Relaxed surfaces of AgSiCuZnS4 (I-4)

Miller indices refer to the conventional cell with roughly a = 5.6 Å, c = 10.0 Å. A slab's termination, or an adsorbate's site, needn't be the most stable one. Unless it was free, the lattice is the bulk crystal's, which may come from another functional.

A (110) slab with CO added as an adsorbate (6 Ag, 1 C, 6 Cu, 1 O, 24 S, 6 Si and 6 Zn atoms), relaxed in r2SCAN with the first 28 atoms held:
50
Lattice="7.8271 0 0 0 10.0583 0 0 0 26.1407" pbc="T T F"
S 3.908 9.046 5.916
S 0.108 4.032 5.957
Cu 2.676 7.517 6.718
Zn 1.269 2.491 6.867
S 5.487 1.389 7.748
S 6.299 6.534 7.655
Si 7.791 5.084 7.803
Si 3.946 9.964 7.761
S 1.856 6.117 8.078
Ag 7.501 0.105 8.187
S 2.071 0.997 8.185
Ag 4.283 5.369 8.252
S 7.764 3.734 9.517
S 4.02 8.768 9.58
Zn 5.818 2.404 9.819
Cu 5.876 7.373 9.756
Cu 1.873 2.536 9.915
Zn 2.046 7.559 9.906
S 3.859 3.695 10.082
S 7.818 8.655 10.162
S 1.708 1.224 11.798
Ag 0.023 4.945 11.789
Si 3.915 4.963 11.811
S 5.631 6.244 11.79
S 2.206 6.253 11.843
Si 7.826 9.992 11.83
S 6.11 1.215 11.85
Ag 3.891 9.974 11.852
S 3.925 3.63 13.477
S 0.039 8.727 13.573
Zn 1.875 2.514 13.734
Cu 2.027 7.576 13.728
Zn 5.896 7.413 13.845
Cu 5.861 2.348 13.876
S 7.727 3.717 13.996
S 3.949 8.786 14.131
Ag 7.579 0.398 15.361
S 1.846 5.998 15.418
S 2.091 1.294 15.713
Ag 4.177 4.874 15.692
Si 3.923 0.113 15.823
Si 7.802 4.886 15.819
S 6.2 6.3 15.879
S 5.498 1.477 15.966
Zn 2.594 7.573 16.681
Cu 2.246 3.115 17.079
S 0.16 3.826 17.555
S 3.746 9.084 17.652
C 3.707 3.612 18.031
O 4.481 3.822 18.836

A (110) slab (6 Ag, 6 Cu, 24 S, 6 Si and 6 Zn atoms), relaxed in r2SCAN with the first 28 atoms held:
48
Lattice="7.8271 0 0 0 10.0583 0 0 0 26.1407" pbc="T T F"
S 3.908 9.046 5.916
S 0.108 4.032 5.957
Cu 2.676 7.517 6.718
Zn 1.269 2.491 6.867
S 5.487 1.389 7.748
S 6.299 6.534 7.655
Si 7.791 5.084 7.803
Si 3.946 9.964 7.761
S 1.856 6.117 8.078
Ag 7.501 0.105 8.187
S 2.071 0.997 8.185
Ag 4.283 5.369 8.252
S 7.764 3.734 9.517
S 4.02 8.768 9.58
Zn 5.818 2.404 9.819
Cu 5.876 7.373 9.756
Cu 1.873 2.536 9.915
Zn 2.046 7.559 9.906
S 3.859 3.695 10.082
S 7.818 8.655 10.162
S 1.708 1.224 11.798
Ag 0.023 4.945 11.789
Si 3.915 4.963 11.811
S 5.631 6.244 11.79
S 2.206 6.253 11.843
Si 7.826 9.992 11.83
S 6.11 1.215 11.85
Ag 3.891 9.974 11.852
S 3.924 3.628 13.48
S 0.053 8.724 13.559
Zn 1.869 2.534 13.73
Cu 2.038 7.566 13.727
Zn 5.92 7.431 13.823
Cu 5.87 2.342 13.885
S 7.719 3.741 14.06
S 3.975 8.762 14.124
Ag 7.459 0.34 15.392
Ag 4.242 5.149 15.447
S 1.841 6.028 15.455
S 2.058 1.089 15.554
Si 3.947 0.053 15.838
Si 7.795 4.936 15.879
S 6.257 6.425 15.897
S 5.438 1.502 15.984
Zn 2.634 7.523 16.778
Cu 1.227 2.487 16.913
S 7.825 4.014 17.721
S 3.797 9.064 17.686

A (110) slab (6 Ag, 6 Cu, 24 S, 6 Si and 6 Zn atoms), relaxed in HSE06+D4 with the first 28 atoms held:
48
Lattice="7.8271 0 0 0 10.0583 0 0 0 26.1407" pbc="T T F"
S 3.908 9.046 5.916
S 0.108 4.032 5.957
Cu 2.676 7.517 6.718
Zn 1.269 2.491 6.867
S 5.487 1.389 7.748
S 6.299 6.534 7.655
Si 7.791 5.084 7.803
Si 3.946 9.964 7.761
S 1.856 6.117 8.078
Ag 7.501 0.105 8.187
S 2.071 0.997 8.185
Ag 4.283 5.369 8.252
S 7.764 3.734 9.517
S 4.02 8.768 9.58
Zn 5.818 2.404 9.819
Cu 5.876 7.373 9.756
Cu 1.873 2.536 9.915
Zn 2.046 7.559 9.906
S 3.859 3.695 10.082
S 7.818 8.655 10.162
S 1.708 1.224 11.798
Ag 0.023 4.945 11.789
Si 3.915 4.963 11.811
S 5.631 6.244 11.79
S 2.206 6.253 11.843
Si 7.826 9.992 11.83
S 6.11 1.215 11.85
Ag 3.891 9.974 11.852
S 3.913 3.632 13.463
S 0.049 8.734 13.545
Zn 1.862 2.542 13.71
Cu 2.051 7.599 13.699
Zn 5.921 7.441 13.795
Cu 5.867 2.361 13.871
S 7.73 3.758 14.04
S 3.994 8.784 14.106
Ag 7.45 0.31 15.385
Ag 4.287 5.097 15.438
S 1.87 6.016 15.424
S 2.059 1.083 15.519
Si 3.949 0.075 15.798
Si 7.813 4.965 15.831
S 6.274 6.438 15.862
S 5.445 1.507 15.977
Zn 2.586 7.558 16.744
Cu 1.303 2.508 16.917
S 3.794 9.083 17.638
S 0.02 4.043 17.668
